Relaxed point defects in WSc2O6 (P321)

Each is one defect in a periodic cell, named by the atoms that it adds and removes. Nearby atoms may have rearranged, and its site needn't be the most stable one. Unless it was free, the lattice is the bulk crystal's, which may come from another functional.

One O vacancy (O53Sc18W9), relaxed in r2SCAN:
80
Lattice="8.738 0 -4.7721 -4.369 7.5673 -4.7721 4.369 7.5673 4.7721" pbc="T T T"
Sc 5.664 5.341 -7.165
Sc 5.621 9.796 -7.159
Sc 1.785 7.551 -7.138
O 4.332 4.122 -6.077
O 7.293 4.417 -6.076
O 0.171 6.615 -6.061
O 1.399 9.315 -6.069
O 7.366 9.303 -6.122
O 5.565 11.56 -5.959
O 3.092 6.627 -5.803
O 5.863 6.883 -5.816
O 4.245 9.082 -5.822
Sc 7.606 7.753 -4.895
Sc -1.188 7.571 -4.79
Sc 2.84 10.319 -4.798
Sc 7.112 12.329 -4.768
Sc 7.174 2.818 -4.748
Sc 2.782 4.778 -4.746
W 4.406 7.501 -4.718
O 7.439 0.922 -3.692
O 4.316 5.924 -3.694
O -2.947 8.219 -3.714
O 5.885 8.194 -3.687
O 3.129 8.433 -3.665
O 8.577 13.541 -3.717
O 2.928 3.159 -3.451
O 5.671 3.414 -3.463
O 8.725 3.487 -3.49
O 1.413 5.801 -3.456
O -1.355 5.879 -3.477
O 0.143 8.53 -3.483
O 8.902 8.54 -3.474
O 1.299 11.034 -3.492
O 5.758 13.359 -3.459
O 7.286 10.739 -3.449
O 4.321 11.009 -3.418
W 0.011 10.147 -2.465
Sc 1.297 2.249 -2.386
W 4.384 2.513 -2.372
W -0.009 5.049 -2.404
W 8.826 5.055 -2.358
Sc 1.744 7.586 -2.391
Sc 10.51 7.608 -2.419
Sc 5.68 9.801 -2.389
W 8.747 10.105 -2.362
W 4.374 12.601 -2.361
Sc 1.301 12.923 -2.403
Sc 5.803 5.231 -2.296
O 8.796 6.659 -1.411
O 3.004 1.667 -1.318
O 1.282 4.119 -1.324
O 4.33 4.093 -1.299
O 0.141 6.644 -1.332
O 7.394 9.265 -1.296
O 10.143 9.34 -1.314
O 1.367 9.355 -1.329
O -0.066 11.699 -1.348
O 5.664 11.681 -1.294
O 2.9 11.97 -1.309
O 7.305 4.346 -1.227
O -0.149 1.579 -1.069
O 3.048 6.667 -1.077
O 11.746 6.66 -1.055
O 5.8 6.889 -1.059
O 4.229 9.157 -1.063
O 1.411 14.461 -1.069
Sc 2.751 4.804 -0.04
W 4.358 7.568 -0.026
Sc 7.555 7.585 0.037
W 13.072 7.563 -0.003
Sc 2.739 10.348 -0.007
O 3.053 8.49 1.046
O 4.192 5.992 1.061
O 5.793 8.235 1.063
O 1.295 5.86 1.221
O 2.902 3.202 1.284
O 7.396 5.894 1.328
O 8.903 8.484 1.324
O 1.286 11.037 1.315
O 4.31 11.028 1.305
